Relaxed structures: I4/mmm VNi3(101) on Pnma PtSi(011)

8 cells of VNi3(101) on 3 of PtSi(011), with [11-1] along [11-1]; the film is strained by +4.2% and +1.6% in the plane and −2.4% along its normal. The learned potential PET-MAD placed the film on the substrate, for up to three pairs of terminations. DFT then relaxed up to 6 Å on each side of the interface, with the rest of the substrate held and the rest of the film rigid, and the same atoms of each slab alone.

The interface (96 Ni, 48 Pt, 48 Si and 32 V atoms), relaxed in r2SCAN+rVV10:
224
Lattice="5.6106 6.9418 0 -11.2212 6.9418 0 0 0 38.4" pbc="T T F"
Si -0.97 3.049 7.583
Si -7.446 6.523 7.588
Si -1.835 6.523 7.588
Si 3.776 6.523 7.588
Si -6.581 9.991 7.583
Si -0.97 9.991 7.583
Pt -5.614 5.12 8.4
Pt -0.003 5.12 8.4
Pt -8.42 8.592 8.397
Pt -2.809 8.592 8.397
Pt 2.801 8.592 8.397
Pt -5.614 12.062 8.4
Pt -0.045 1.035 8.635
Pt -2.765 4.506 8.63
Pt 2.845 4.506 8.63
Pt -5.656 7.977 8.635
Pt -0.045 7.977 8.635
Pt -2.765 11.448 8.63
Si -4.596 3.086 9.361
Si 1.015 3.086 9.361
Si -9.436 6.558 9.366
Si -3.825 6.558 9.366
Si 1.786 6.558 9.366
Si -4.596 10.027 9.361
Si -1.773 1.318 10.513
Si -6.643 4.788 10.516
Si -1.032 4.788 10.516
Si -7.383 8.26 10.513
Si -1.773 8.26 10.513
Si -6.643 11.73 10.516
Pt -2.805 3.368 11.383
Pt -5.612 6.839 11.386
Pt -0.002 6.839 11.386
Pt -8.416 10.31 11.383
Pt -2.805 10.31 11.383
Pt -5.612 13.781 11.386
Pt 0.022 2.785 11.647
Pt -8.439 6.256 11.645
Pt -2.829 6.256 11.645
Pt 2.782 6.256 11.645
Pt -5.589 9.727 11.647
Pt 0.022 9.727 11.647
Si -4.616 4.842 12.52
Si 0.995 4.842 12.52
Si -9.411 8.313 12.52
Si -3.8 8.313 12.52
Si 1.81 8.313 12.52
Si -4.616 11.784 12.52
Si -1.725 3.117 13.579
Si -6.647 6.596 13.566
Si -0.98 6.585 13.581
Si 4.632 6.564 13.61
Si -7.43 10.036 13.613
Si -1.826 10.038 13.556
Pt -2.776 5.191 14.38
Pt -0.01 8.671 14.361
Pt -2.823 12.087 14.352
Pt 0.005 1.671 14.513
Pt 2.862 5.15 14.501
Pt -5.664 8.63 14.463
Pt -5.606 4.632 14.638
Pt 0.052 4.586 14.71
Pt -8.459 8.031 14.746
Pt -2.844 8.063 14.698
Pt 2.832 8.053 14.693
Pt -5.603 11.54 14.799
Si -3.726 3.211 15.474
Si 1.079 6.661 15.531
Si -4.575 6.626 15.633
Si 1.783 3.162 15.728
Si -3.88 10.094 15.683
Si -10.24 6.604 15.792
Si -7.479 4.769 16.54
Si -1.115 8.352 16.574
Si -1.846 4.947 16.71
Si -6.639 8.259 16.74
Si -0.877 1.381 16.78
Si 3.856 4.869 16.813
Pt -5.539 3.439 17.09
Pt -8.415 6.826 17.406
Pt -2.846 6.976 17.388
Pt 0.049 3.664 17.464
Pt 2.855 6.953 17.537
Pt -5.655 10.283 17.488
Pt -2.723 2.913 17.62
Pt -0.005 6.469 17.59
Pt -5.567 6.24 17.772
Pt -2.78 9.779 17.797
Pt -8.451 9.737 17.923
Pt -5.585 13.213 18.112
Si 0.87 8.539 18.394
Si 1.716 5.079 18.717
Si -4.774 8.267 18.837
Ni -0.712 1.792 19.012
Si -4.297 4.205 19.031
Si -9.766 8.06 19.088
Si -2.253 11.772 19.073
Ni -7.39 11.677 19.328
Ni -0.777 9.866 19.613
Ni -3.601 6.254 19.708
Ni -7.199 7.149 19.693
Ni -4.369 10.656 19.69
Ni -0.287 5.239 19.78
Ni 2.605 8.651 19.827
V -6.578 9.541 20.275
V 0.959 3.2 20.367
V -2.23 4.114 20.369
V -9.457 6.004 20.439
V 4.079 6.882 20.428
V -2.879 8.619 20.393
V -5.855 5.272 20.547
V 0.353 7.515 20.503
Ni 1.878 5.65 21.015
Ni -5.198 7.522 21.097
Ni -8.748 8.307 21.142
Ni -4.525 3.069 21.165
Ni -1.747 6.528 21.175
Ni -2.406 10.897 21.218
Ni -5.893 11.788 21.175
Ni -1.069 2.2 21.296
Ni -8.084 10.608 21.782
Ni -3.871 5.385 21.913
Ni -7.463 6.31 21.937
Ni -1.058 8.881 21.879
Ni -4.584 9.76 21.905
Ni -0.364 4.52 21.987
Ni -10.927 7.159 21.954
Ni 2.36 7.917 21.978
Ni -3.285 7.716 22.641
Ni -6.779 8.608 22.603
Ni 0.952 2.517 22.675
Ni -2.606 3.368 22.677
Ni -6.083 4.227 22.687
Ni 3.736 5.949 22.659
Ni 0.236 6.805 22.703
Ni -3.98 12.06 22.69
V 1.577 4.786 23.423
V -5.464 6.54 23.425
V -6.185 10.853 23.419
V -1.283 1.293 23.488
V -1.987 5.65 23.46
V -8.966 7.403 23.462
V 0.843 9.125 23.453
V -2.68 9.983 23.46
Ni -0.655 3.598 24.199
Ni -4.16 4.484 24.189
Ni -7.657 5.349 24.19
Ni 2.161 7.066 24.218
Ni -1.353 7.955 24.178
Ni -4.86 8.819 24.173
Ni -8.342 9.704 24.157
Ni -5.557 13.151 24.202
Ni 0.671 1.582 24.945
Ni -2.835 2.45 24.945
Ni 3.477 5.053 24.945
Ni -0.03 5.921 24.945
Ni -3.537 6.788 24.945
Ni -7.043 7.656 24.945
Ni -0.731 10.259 24.945
Ni -4.238 11.127 24.945
Ni 1.301 3.919 25.703
Ni -2.206 4.787 25.703
Ni -5.712 5.655 25.703
Ni -9.219 6.523 25.703
Ni 4.106 7.39 25.703
Ni 0.6 8.258 25.703
Ni -2.907 9.126 25.703
Ni -6.414 9.993 25.703
V -0.892 2.728 26.447
V -4.399 3.595 26.447
V 1.913 6.199 26.447
V -1.593 7.066 26.447
V -5.1 7.934 26.447
V -8.607 8.802 26.447
V -2.295 11.405 26.447
V -5.801 12.273 26.447
Ni 0.421 0.669 27.23
Ni 3.226 4.14 27.23
Ni -0.281 5.008 27.23
Ni -3.787 5.876 27.23
Ni -7.294 6.744 27.23
Ni 2.525 8.479 27.23
Ni -0.982 9.347 27.23
Ni -4.489 10.214 27.23
Ni 1.051 2.998 27.939
Ni -2.456 3.866 27.939
Ni -5.963 4.734 27.939
Ni 3.856 6.469 27.939
Ni 0.349 7.337 27.939
Ni -3.157 8.204 27.939
Ni -6.664 9.072 27.939
Ni -3.859 12.543 27.939
Ni -1.133 1.855 28.671
Ni 1.672 5.325 28.671
Ni -1.834 6.193 28.671
Ni -5.341 7.061 28.671
Ni -8.848 7.929 28.671
Ni 0.971 9.664 28.671
Ni -2.536 10.532 28.671
Ni -6.042 11.4 28.671
V -0.525 4.121 29.535
V -4.032 4.989 29.535
V -7.538 5.857 29.535
V 2.28 7.592 29.535
V -1.226 8.46 29.535
V -4.733 9.328 29.535
V -8.239 10.195 29.535
V -5.434 13.666 29.535
Ni 0.797 2.111 30.143
Ni -2.71 2.979 30.143
Ni -6.216 3.847 30.143
Ni 3.602 5.582 30.143
Ni 0.096 6.45 30.143
Ni -3.411 7.318 30.143
Ni -6.918 8.185 30.143
Ni -4.112 11.656 30.143
Ni -1.369 0.954 30.868
Ni 1.436 4.425 30.868
Ni -2.071 5.293 30.868
Ni -5.577 6.16 30.868
Ni -9.084 7.028 30.868
Ni 0.735 8.764 30.868
Ni -2.772 9.631 30.868
Ni -6.279 10.499 30.868

The strained slab of I4/mmm VNi3(101) alone (96 Ni and 32 V atoms), relaxed in r2SCAN+rVV10:
128
Lattice="5.6106 6.9418 0 -11.2212 6.9418 0 0 0 25.6" pbc="T T F"
Ni 0.528 0.953 7.238
Ni 3.333 4.424 7.238
Ni -0.174 5.292 7.238
Ni -3.681 6.16 7.238
Ni -7.187 7.027 7.238
Ni 2.631 8.762 7.238
Ni -0.875 9.63 7.238
Ni -4.382 10.498 7.238
V 1.154 3.308 7.965
V -2.352 4.176 7.965
V -5.859 5.043 7.965
V -9.366 5.911 7.965
V 3.959 6.779 7.965
V 0.453 7.647 7.965
V -3.054 8.514 7.965
V -6.56 9.382 7.965
Ni -1.019 2.185 8.595
Ni -4.526 3.053 8.595
Ni 1.786 5.656 8.595
Ni -1.72 6.523 8.595
Ni -5.227 7.391 8.595
Ni -8.734 8.259 8.595
Ni -2.422 10.862 8.595
Ni -5.928 11.73 8.595
Ni -0.409 4.469 9.419
Ni -3.916 5.337 9.419
Ni -7.422 6.205 9.419
Ni -10.929 7.072 9.419
Ni 2.397 7.94 9.419
Ni -1.11 8.808 9.419
Ni -4.617 9.675 9.419
Ni -8.123 10.543 9.419
Ni 0.921 2.456 10.154
Ni -2.585 3.324 10.154
Ni -6.092 4.192 10.154
Ni 3.727 5.927 10.154
Ni 0.22 6.795 10.154
Ni -3.287 7.663 10.154
Ni -6.793 8.53 10.154
Ni -3.988 12.001 10.154
V -1.268 1.285 10.934
V 1.537 4.756 10.934
V -1.969 5.624 10.934
V -5.476 6.492 10.934
V -8.983 7.359 10.934
V 0.836 9.095 10.934
V -2.671 9.963 10.934
V -6.177 10.83 10.934
Ni -0.653 3.576 11.686
Ni -4.16 4.443 11.686
Ni -7.666 5.311 11.686
Ni 2.152 7.047 11.686
Ni -1.354 7.914 11.686
Ni -4.861 8.782 11.686
Ni -8.368 9.65 11.686
Ni -5.562 13.121 11.686
Ni 0.668 1.548 12.433
Ni -2.839 2.415 12.433
Ni 3.473 5.019 12.433
Ni -0.033 5.886 12.433
Ni -3.54 6.754 12.433
Ni -7.047 7.622 12.433
Ni -0.735 10.225 12.433
Ni -4.242 11.093 12.433
Ni 1.298 3.885 13.191
Ni -2.209 4.753 13.191
Ni -5.716 5.621 13.191
Ni -9.222 6.488 13.191
Ni 4.103 7.356 13.191
Ni 0.596 8.224 13.191
Ni -2.91 9.091 13.191
Ni -6.417 9.959 13.191
V -0.895 2.693 13.934
V -4.402 3.561 13.934
V 1.91 6.164 13.934
V -1.597 7.032 13.934
V -5.104 7.9 13.934
V -8.61 8.768 13.934
V -2.298 11.371 13.934
V -5.805 12.239 13.934
Ni 0.417 0.635 14.718
Ni 3.223 4.106 14.718
Ni -0.284 4.974 14.718
Ni -3.791 5.841 14.718
Ni -7.297 6.709 14.718
Ni 2.521 8.445 14.718
Ni -0.985 9.312 14.718
Ni -4.492 10.18 14.718
Ni 1.047 2.964 15.426
Ni -2.459 3.832 15.426
Ni -5.966 4.699 15.426
Ni 3.852 6.435 15.426
Ni 0.346 7.303 15.426
Ni -3.161 8.17 15.426
Ni -6.668 9.038 15.426
Ni -3.862 12.509 15.426
Ni -1.136 1.82 16.159
Ni 1.669 5.291 16.159
Ni -1.838 6.159 16.159
Ni -5.344 7.027 16.159
Ni -8.851 7.894 16.159
Ni 0.968 9.63 16.159
Ni -2.539 10.498 16.159
Ni -6.046 11.365 16.159
V -0.528 4.087 17.023
V -4.035 4.955 17.023
V -7.542 5.822 17.023
V 2.277 7.558 17.023
V -1.23 8.426 17.023
V -4.736 9.293 17.023
V -8.243 10.161 17.023
V -5.438 13.632 17.023
Ni 0.794 2.077 17.631
Ni -2.713 2.945 17.631
Ni 3.599 5.548 17.631
Ni 0.092 6.416 17.631
Ni -3.414 7.284 17.631
Ni -6.921 8.151 17.631
Ni -0.609 10.754 17.631
Ni -4.116 11.622 17.631
Ni -1.373 0.92 18.356
Ni 1.433 4.391 18.356
Ni -2.074 5.258 18.356
Ni -5.581 6.126 18.356
Ni -9.087 6.994 18.356
Ni 0.731 8.729 18.356
Ni -2.775 9.597 18.356
Ni -6.282 10.465 18.356

The interface (96 Ni, 48 Pt, 48 Si and 32 V atoms), relaxed in r2SCAN+rVV10:
224
Lattice="5.6106 6.9418 0 -11.2212 6.9418 0 0 0 38.4" pbc="T T F"
Si -0.97 3.049 7.59
Si -7.446 6.523 7.594
Si -1.835 6.523 7.594
Si 3.776 6.523 7.594
Si -6.581 9.991 7.59
Si -0.97 9.991 7.59
Pt -5.614 5.12 8.406
Pt -0.003 5.12 8.406
Pt -8.42 8.592 8.403
Pt -2.809 8.592 8.403
Pt 2.801 8.592 8.403
Pt -5.614 12.062 8.406
Pt -0.045 1.035 8.641
Pt -2.765 4.506 8.636
Pt 2.845 4.506 8.636
Pt -5.656 7.977 8.641
Pt -0.045 7.977 8.641
Pt -2.765 11.448 8.636
Si -4.596 3.086 9.367
Si 1.015 3.086 9.367
Si -9.436 6.558 9.372
Si -3.825 6.558 9.372
Si 1.786 6.558 9.372
Si -4.596 10.027 9.367
Si -1.773 1.318 10.519
Si -6.643 4.788 10.522
Si -1.032 4.788 10.522
Si -7.383 8.26 10.519
Si -1.773 8.26 10.519
Si -6.643 11.73 10.522
Pt -2.805 3.368 11.389
Pt -5.612 6.839 11.392
Pt -0.002 6.839 11.392
Pt -8.416 10.31 11.389
Pt -2.805 10.31 11.389
Pt -5.612 13.781 11.392
Pt 0.022 2.785 11.653
Pt -8.439 6.256 11.651
Pt -2.829 6.256 11.651
Pt 2.782 6.256 11.651
Pt -5.589 9.727 11.653
Pt 0.022 9.727 11.653
Si -4.616 4.842 12.527
Si 0.995 4.842 12.527
Si -9.411 8.313 12.527
Si -3.8 8.313 12.527
Si 1.81 8.313 12.527
Si -4.616 11.784 12.527
Si -1.857 3.052 13.598
Si -0.984 6.548 13.59
Si 4.506 6.516 13.606
Si -6.616 6.576 13.59
Si -1.735 10.061 13.579
Si -7.449 10.069 13.654
Pt -0.027 1.657 14.335
Pt -2.818 5.149 14.413
Pt -5.624 8.618 14.412
Pt 0.01 8.62 14.422
Pt -2.805 12.118 14.381
Pt -0.038 4.544 14.616
Pt -5.611 11.499 14.627
Pt 2.788 7.97 14.738
Pt -8.443 8.056 14.744
Pt -5.585 4.599 14.825
Pt -2.768 8.054 14.763
Pt 2.889 5.065 14.965
Si -3.848 10.117 15.466
Si 1.708 3.079 15.615
Si -10.33 6.651 15.6
Si -4.507 6.669 15.614
Si -3.865 3.092 15.691
Si 1.117 6.487 15.757
Si -7.432 4.85 16.605
Si -0.884 8.22 16.612
Si -1.829 4.907 16.655
Si -6.525 8.288 16.718
Si -1.58 1.109 16.799
Pt -0.188 3.107 17.037
Si 3.512 4.895 17.329
Pt -5.579 10.388 17.343
Pt -8.43 7.018 17.378
Pt -5.628 6.076 17.571
Pt -2.786 6.912 17.569
Pt -2.796 9.82 17.577
Pt -5.817 13.243 17.744
Pt -2.853 3.013 17.85
Pt 0.018 6.244 17.85
Pt -0.067 10.158 17.782
Si 1.242 1.713 18.329
Si -3.788 12.021 18.468
Pt 2.668 7.22 18.685
Pt -7.858 9.869 18.785
Si -3.861 4.906 18.991
Si -0.938 8.254 19.199
Si -4.546 9.079 19.188
Si -0.18 3.991 19.27
V -0.9 1.566 19.584
V 2.066 5.01 19.69
V -1.628 5.926 19.939
V -5.208 6.864 19.883
V 1.318 9.266 19.876
V -5.821 11.286 19.855
V -8.492 7.387 19.952
V -2.219 10.452 19.969
Ni -2.185 3.622 20.421
Ni -5.647 4.397 20.449
Ni 0.646 7.024 20.443
Ni 1.363 2.669 20.456
Ni 4.162 6.204 20.474
Ni -2.88 7.982 20.47
Ni -6.427 8.761 20.593
Ni -3.598 12.203 20.68
Ni -3.566 5.63 21.213
Ni -10.541 7.348 21.17
Ni 2.843 8.205 21.232
Ni 0.067 4.742 21.349
Ni -6.985 6.368 21.319
Ni -0.702 9.054 21.305
Ni -4.255 9.918 21.294
Ni -7.744 10.791 21.267
Ni -0.628 2.387 21.938
Ni -4.1 3.273 22.025
Ni 2.206 5.873 22
Ni -1.313 6.744 22.059
Ni -4.822 7.617 22.087
Ni -8.341 8.491 22.07
Ni -1.993 11.079 22.147
Ni -5.562 11.974 22.08
V 1.596 3.576 22.842
V -1.948 4.452 22.818
V -5.425 5.282 22.844
V 4.405 7.055 22.82
V 0.909 7.903 22.814
V -2.658 8.779 22.84
V -8.98 6.225 22.876
V -6.151 9.668 22.861
Ni 0.933 1.291 23.543
Ni -2.537 2.147 23.54
Ni 3.746 4.752 23.569
Ni 0.272 5.638 23.584
Ni -3.246 6.476 23.564
Ni -6.752 7.365 23.584
Ni -0.422 9.948 23.588
Ni -3.959 10.843 23.577
Ni -0.373 3.313 24.272
Ni -3.862 4.166 24.326
Ni -7.37 5.061 24.347
Ni 2.45 6.776 24.299
Ni -1.056 7.649 24.322
Ni -4.569 8.522 24.338
Ni -8.09 9.388 24.338
Ni -5.289 12.862 24.339
Ni -0.981 1.001 25.081
Ni 1.824 4.472 25.081
Ni -1.683 5.339 25.081
Ni -5.189 6.207 25.081
Ni -8.696 7.075 25.081
Ni 1.123 8.81 25.081
Ni -2.384 9.678 25.081
Ni -5.891 10.546 25.081
V 1.198 2.148 25.851
V -2.308 3.016 25.851
V -5.815 3.884 25.851
V 4.004 5.619 25.851
V 0.497 6.487 25.851
V -3.01 7.354 25.851
V -6.516 8.222 25.851
V -3.711 11.693 25.851
Ni -0.114 4.206 26.589
Ni -3.621 5.074 26.589
Ni -7.127 5.941 26.589
Ni -10.634 6.809 26.589
Ni 2.691 7.677 26.589
Ni -0.815 8.545 26.589
Ni -4.322 9.412 26.589
Ni -7.829 10.28 26.589
Ni -0.734 1.9 27.344
Ni -4.241 2.768 27.344
Ni 2.071 5.371 27.344
Ni -1.435 6.239 27.344
Ni -4.942 7.106 27.344
Ni -8.449 7.974 27.344
Ni -2.137 10.577 27.344
Ni -5.643 11.445 27.344
Ni 1.445 3.043 28.065
Ni -2.062 3.911 28.065
Ni -5.568 4.778 28.065
Ni -9.075 5.646 28.065
Ni 4.25 6.514 28.065
Ni 0.744 7.381 28.065
Ni -2.763 8.249 28.065
Ni -6.27 9.117 28.065
V 0.125 5.077 28.894
V -3.382 5.945 28.894
V -6.888 6.812 28.894
V -10.395 7.68 28.894
V 2.93 8.548 28.894
V -0.576 9.416 28.894
V -4.083 10.283 28.894
V -7.589 11.151 28.894
Ni -0.48 2.825 29.599
Ni -3.986 3.693 29.599
Ni 2.326 6.296 29.599
Ni -1.181 7.164 29.599
Ni -4.688 8.032 29.599
Ni -8.194 8.899 29.599
Ni -1.882 11.502 29.599
Ni -5.389 12.37 29.599
Ni 1.704 3.967 30.333
Ni -1.802 4.835 30.333
Ni -5.309 5.703 30.333
Ni -8.816 6.57 30.333
Ni 4.51 7.438 30.333
Ni 1.003 8.306 30.333
Ni -2.504 9.174 30.333
Ni -6.01 10.041 30.333
Ni 1.072 1.625 30.92
Ni -2.434 2.493 30.92
Ni 3.878 5.096 30.92
Ni 0.371 5.964 30.92
Ni -3.136 6.831 30.92
Ni -6.642 7.699 30.92
Ni -0.33 10.302 30.92
Ni -3.837 11.17 30.92

The strained slab of I4/mmm VNi3(101) alone (96 Ni and 32 V atoms), relaxed in r2SCAN+rVV10:
128
Lattice="5.6106 6.9418 0 -11.2212 6.9418 0 0 0 24" pbc="T T F"
V -0.854 1.597 6.532
V 1.951 5.069 6.532
V -1.556 5.936 6.532
V -5.063 6.803 6.532
V -8.568 7.673 6.532
V 1.249 9.406 6.532
V -2.257 10.276 6.532
V -5.764 11.14 6.532
Ni 1.296 2.647 7.08
Ni -2.21 3.514 7.08
Ni -5.717 4.382 7.08
Ni 4.102 6.117 7.08
Ni 0.595 6.986 7.08
Ni -2.912 7.853 7.08
Ni -6.418 8.721 7.08
Ni -3.613 12.192 7.08
Ni -0.034 4.651 7.767
Ni -3.54 5.519 7.767
Ni -7.048 6.386 7.767
Ni -10.553 7.255 7.767
Ni 2.772 8.121 7.767
Ni -0.736 8.99 7.767
Ni -4.241 9.857 7.767
Ni -7.749 10.725 7.767
Ni -0.64 2.385 8.613
Ni -4.146 3.253 8.613
Ni 2.166 5.856 8.613
Ni -1.341 6.724 8.613
Ni -4.848 7.592 8.613
Ni -8.354 8.459 8.613
Ni -2.042 11.062 8.613
Ni -5.549 11.93 8.613
V 1.545 3.56 9.367
V -1.961 4.428 9.367
V -5.468 5.295 9.366
V -8.975 6.163 9.367
V 4.351 7.031 9.367
V 0.844 7.899 9.367
V -2.662 8.766 9.367
V -6.169 9.634 9.367
Ni 0.934 1.266 10.113
Ni -2.573 2.134 10.112
Ni 3.739 4.737 10.112
Ni 0.232 5.605 10.113
Ni -3.274 6.473 10.113
Ni -6.781 7.341 10.112
Ni -0.469 9.944 10.113
Ni -3.976 10.811 10.113
Ni -0.389 3.296 10.866
Ni -3.895 4.164 10.866
Ni -7.402 5.032 10.866
Ni 2.417 6.767 10.866
Ni -1.09 7.635 10.866
Ni -4.597 8.503 10.866
Ni -8.103 9.37 10.866
Ni -5.298 12.841 10.866
Ni -1.007 0.983 11.618
Ni 1.798 4.454 11.618
Ni -1.708 5.322 11.618
Ni -5.215 6.19 11.618
Ni -8.722 7.057 11.618
Ni 1.097 8.793 11.618
Ni -2.41 9.661 11.618
Ni -5.916 10.528 11.618
V 1.173 2.131 12.388
V -2.334 2.998 12.388
V -5.841 3.866 12.388
V 3.978 5.602 12.388
V 0.471 6.469 12.388
V -3.035 7.337 12.388
V -6.542 8.205 12.388
V -3.737 11.676 12.388
Ni -0.14 4.189 13.126
Ni -3.646 5.056 13.126
Ni -7.153 5.924 13.126
Ni -10.659 6.792 13.126
Ni 2.666 7.66 13.126
Ni -0.841 8.527 13.126
Ni -4.348 9.395 13.126
Ni -7.854 10.263 13.126
Ni -0.76 1.883 13.881
Ni -4.266 2.75 13.881
Ni 2.046 5.353 13.881
Ni -1.461 6.221 13.881
Ni -4.968 7.089 13.881
Ni -8.474 7.957 13.881
Ni -2.162 10.56 13.881
Ni -5.669 11.428 13.881
Ni 1.419 3.025 14.602
Ni -2.087 3.893 14.602
Ni -5.594 4.761 14.602
Ni 4.225 6.496 14.602
Ni 0.718 7.364 14.602
Ni -2.788 8.232 14.602
Ni -6.295 9.1 14.602
Ni -3.49 12.57 14.602
V 0.099 5.06 15.431
V -3.407 5.927 15.431
V -6.914 6.795 15.431
V -10.42 7.663 15.431
V 2.905 8.531 15.431
V -0.602 9.398 15.431
V -4.108 10.266 15.431
V -7.615 11.134 15.431
Ni -0.505 2.808 16.136
Ni -4.012 3.676 16.136
Ni 2.3 6.279 16.136
Ni -1.206 7.146 16.136
Ni -4.713 8.014 16.136
Ni -8.22 8.882 16.136
Ni -1.908 11.485 16.136
Ni -5.414 12.353 16.136
Ni 1.679 3.95 16.87
Ni -1.828 4.818 16.87
Ni -5.335 5.685 16.87
Ni -8.841 6.553 16.87
Ni 4.484 7.421 16.87
Ni 0.977 8.289 16.87
Ni -2.529 9.156 16.87
Ni -6.036 10.024 16.87
Ni 1.047 1.608 17.457
Ni -2.46 2.475 17.457
Ni 3.852 5.079 17.457
Ni 0.345 5.946 17.457
Ni -3.161 6.814 17.457
Ni -6.668 7.682 17.457
Ni -0.356 10.285 17.457
Ni -3.863 11.153 17.457
